Relaxed surfaces of P3Th2S (Pmma)

Miller indices refer to the conventional cell with roughly a = 5.6 Å, b = 5.6 Å, c = 8.2 Å. A slab's termination, or an adsorbate's site, needn't be the most stable one. Unless it was free, the lattice is the bulk crystal's, which may come from another functional.

A (001) slab (12 P, 4 S and 8 Th atoms), relaxed in r2SCAN+rVV10 with the first 8 atoms held:
24
Lattice="5.6011 0 0 0 5.6017 0 0 0 30.0535" pbc="T T F"
Th 0 4.201 13.098
Th 2.801 1.4 13.243
P 0 1.4 13.939
S 2.801 4.201 13.913
S 2.801 1.4 16.14
P 0 4.201 16.114
Th 2.801 4.201 16.81
Th 0 1.4 16.955
S 2.801 1.4 7.806
P 0 4.201 7.818
Th 2.801 4.201 8.44
Th 0 1.4 8.857
P 1.672 2.949 10.879
P 3.929 2.949 10.879
P 1.672 5.453 10.879
P 3.929 5.453 10.879
P 1.672 0.148 19.175
P 3.929 0.148 19.175
P 1.672 2.652 19.175
P 3.929 2.652 19.175
Th 0 4.201 21.197
Th 2.801 1.4 21.613
P 0 1.4 22.235
S 2.801 4.201 22.248
